Relaxed surfaces of TiO2 (I41/amd)

Miller indices refer to the conventional cell with roughly a = 3.8 Å, c = 9.6 Å. A slab's termination, or an adsorbate's site, needn't be the most stable one. Unless it was free, the lattice is the bulk crystal's, which may come from another functional.

A (101) slab (12 O and 6 Ti atoms), relaxed in r2SCAN:
18
Lattice="3.7776 0 0 -1.8888 5.1514 0 0 0 24.0645" pbc="T T F"
O 1.889 2.227 7.377
O 0 4.328 8.05
Ti 1.889 3.816 8.275
O 0 0.64 8.766
Ti 1.889 1.035 8.768
O 1.889 2.848 9.763
O 1.889 0.597 10.823
Ti 1.889 2.339 11.734
O 0 2.744 11.774
O 1.889 4.248 12.29
Ti 0 4.653 12.33
O 1.889 1.243 13.241
O 0 4.144 14.302
Ti 1.889 0.806 15.297
O 0 1.201 15.298
Ti 0 3.175 15.789
O 1.889 2.663 16.014
O 0 4.765 16.688

A (101) slab with H2O added as an adsorbate (2 H, 25 O and 12 Ti atoms), relaxed in r2SCAN with the first 24 atoms held:
39
Lattice="1.8888 5.1514 0 -7.5553 0 0 0 0 24.0645" pbc="T T F"
O -5.666 2.227 6.127
O -1.889 2.227 6.127
O -3.778 4.328 6.8
O 0 4.328 6.8
Ti -5.666 3.816 7.025
Ti -1.889 3.816 7.025
O -3.778 0.64 7.516
O 0 0.64 7.516
Ti -5.666 1.035 7.518
Ti -1.889 1.035 7.518
O -5.666 2.848 8.513
O -1.889 2.848 8.513
O -5.666 0.597 9.573
O -1.889 0.597 9.573
Ti -5.666 2.339 10.484
Ti -1.889 2.339 10.484
O -3.778 2.744 10.524
O 0 2.744 10.524
O -5.666 4.248 11.04
O -1.889 4.248 11.04
Ti -3.778 4.653 11.08
Ti 0 4.653 11.08
O -5.666 1.243 11.991
O -1.889 1.243 11.991
O -3.771 4.162 13.043
O -0.01 4.159 13.112
Ti -1.881 0.823 14.003
Ti -5.678 0.856 14.012
O -3.775 1.237 14.033
O -0.001 1.267 13.977
Ti -3.77 3.211 14.537
Ti -0.008 3.207 14.68
O -5.648 2.683 14.784
O -1.906 2.708 14.776
O -3.824 4.826 15.43
O 0.063 4.869 15.479
H -0.724 1.415 16.647
O -0.031 2.092 16.687
H -6.768 1.585 16.771

A (101) slab with NH3 added as an adsorbate (3 H, 1 N, 24 O and 12 Ti atoms), relaxed in r2SCAN with the first 24 atoms held:
40
Lattice="1.8888 5.1514 0 -7.5553 0 0 0 0 24.0645" pbc="T T F"
O -5.666 2.227 6.127
O -1.889 2.227 6.127
O -3.778 4.328 6.8
O 0 4.328 6.8
Ti -5.666 3.816 7.025
Ti -1.889 3.816 7.025
O -3.778 0.64 7.516
O 0 0.64 7.516
Ti -5.666 1.035 7.518
Ti -1.889 1.035 7.518
O -5.666 2.848 8.513
O -1.889 2.848 8.513
O -5.666 0.597 9.573
O -1.889 0.597 9.573
Ti -5.666 2.339 10.484
Ti -1.889 2.339 10.484
O -3.778 2.744 10.524
O 0 2.744 10.524
O -5.666 4.248 11.04
O -1.889 4.248 11.04
Ti -3.778 4.653 11.08
Ti 0 4.653 11.08
O -5.666 1.243 11.991
O -1.889 1.243 11.991
O -3.775 4.156 13.034
O -0.005 4.156 13.097
Ti -5.676 0.826 14.021
Ti -1.889 0.786 14.007
O -3.774 1.203 14.04
O 0.002 1.229 14.02
Ti -3.764 3.183 14.51
O -1.908 2.688 14.748
Ti -0.005 3.167 14.66
O -5.642 2.666 14.758
O -3.802 4.78 15.43
O 0.04 4.832 15.479
H -0.428 1.293 16.696
N -0.042 2.232 16.758
H -6.665 2.161 17.145
H -0.618 2.781 17.383

A (101) slab (24 O and 12 Ti atoms), relaxed in HSE06+D4 with the first 24 atoms held:
36
Lattice="1.8888 5.1514 0 -7.5553 0 0 0 0 24.0645" pbc="T T F"
O -5.666 2.227 6.127
O -1.889 2.227 6.127
O -3.778 4.328 6.8
O 0 4.328 6.8
Ti -5.666 3.816 7.025
Ti -1.889 3.816 7.025
O -3.778 0.64 7.516
O 0 0.64 7.516
Ti -5.666 1.035 7.518
Ti -1.889 1.035 7.518
O -5.666 2.848 8.513
O -1.889 2.848 8.513
O -5.666 0.597 9.573
O -1.889 0.597 9.573
Ti -5.666 2.339 10.484
Ti -1.889 2.339 10.484
O -3.778 2.744 10.524
O 0 2.744 10.524
O -5.666 4.248 11.04
O -1.889 4.248 11.04
Ti -3.778 4.653 11.08
Ti 0 4.653 11.08
O -5.666 1.243 11.991
O -1.889 1.243 11.991
O -3.778 4.16 13.027
O 0 4.16 13.027
Ti -5.667 0.816 14.021
Ti -1.889 0.816 14.021
O -3.778 1.216 14.036
O 0 1.216 14.036
Ti -3.778 3.182 14.494
Ti 0 3.182 14.494
O -5.666 2.672 14.703
O -1.889 2.672 14.703
O -3.778 4.762 15.387
O 0 4.762 15.387

A (101) slab with H2O added as an adsorbate (2 H, 25 O and 12 Ti atoms), relaxed in HSE06+D4 with the first 24 atoms held:
39
Lattice="1.8888 5.1514 0 -7.5553 0 0 0 0 24.0645" pbc="T T F"
O -5.666 2.227 6.127
O -1.889 2.227 6.127
O -3.778 4.328 6.8
O 0 4.328 6.8
Ti -5.666 3.816 7.025
Ti -1.889 3.816 7.025
O -3.778 0.64 7.516
O 0 0.64 7.516
Ti -5.666 1.035 7.518
Ti -1.889 1.035 7.518
O -5.666 2.848 8.513
O -1.889 2.848 8.513
O -5.666 0.597 9.573
O -1.889 0.597 9.573
Ti -5.666 2.339 10.484
Ti -1.889 2.339 10.484
O -3.778 2.744 10.524
O 0 2.744 10.524
O -5.666 4.248 11.04
O -1.889 4.248 11.04
Ti -3.778 4.653 11.08
Ti 0 4.653 11.08
O -5.666 1.243 11.991
O -1.889 1.243 11.991
O -3.772 4.175 13.015
O -0.011 4.175 13.078
Ti -1.883 0.835 13.978
Ti -5.678 0.865 13.988
O -3.776 1.251 14.024
O -0.001 1.275 13.969
Ti -3.771 3.215 14.488
Ti -0.009 3.213 14.619
O -5.651 2.694 14.717
O -1.905 2.716 14.708
O -3.818 4.819 15.378
O 0.056 4.863 15.42
H -0.71 1.45 16.629
O -0.029 2.135 16.654
H -6.761 1.648 16.762

A (101) slab with NH3 added as an adsorbate (3 H, 1 N, 24 O and 12 Ti atoms), relaxed in HSE06+D4 with the first 24 atoms held:
40
Lattice="1.8888 5.1514 0 -7.5553 0 0 0 0 24.0645" pbc="T T F"
O -5.666 2.227 6.127
O -1.889 2.227 6.127
O -3.778 4.328 6.8
O 0 4.328 6.8
Ti -5.666 3.816 7.025
Ti -1.889 3.816 7.025
O -3.778 0.64 7.516
O 0 0.64 7.516
Ti -5.666 1.035 7.518
Ti -1.889 1.035 7.518
O -5.666 2.848 8.513
O -1.889 2.848 8.513
O -5.666 0.597 9.573
O -1.889 0.597 9.573
Ti -5.666 2.339 10.484
Ti -1.889 2.339 10.484
O -3.778 2.744 10.524
O 0 2.744 10.524
O -5.666 4.248 11.04
O -1.889 4.248 11.04
Ti -3.778 4.653 11.08
Ti 0 4.653 11.08
O -5.666 1.243 11.991
O -1.889 1.243 11.991
O 0 4.173 13.009
O -3.783 4.174 13.07
Ti -5.665 0.799 13.98
Ti -1.895 0.834 13.995
O -3.776 1.247 13.999
O 0.001 1.216 14.027
Ti 0.008 3.187 14.464
Ti -3.785 3.173 14.607
O -5.689 2.697 14.681
O -1.866 2.672 14.699
O -3.732 4.831 15.423
O -0.026 4.773 15.379
H -4.248 1.323 16.64
N -3.843 2.253 16.7
H -2.917 2.167 17.095
H -4.412 2.816 17.317
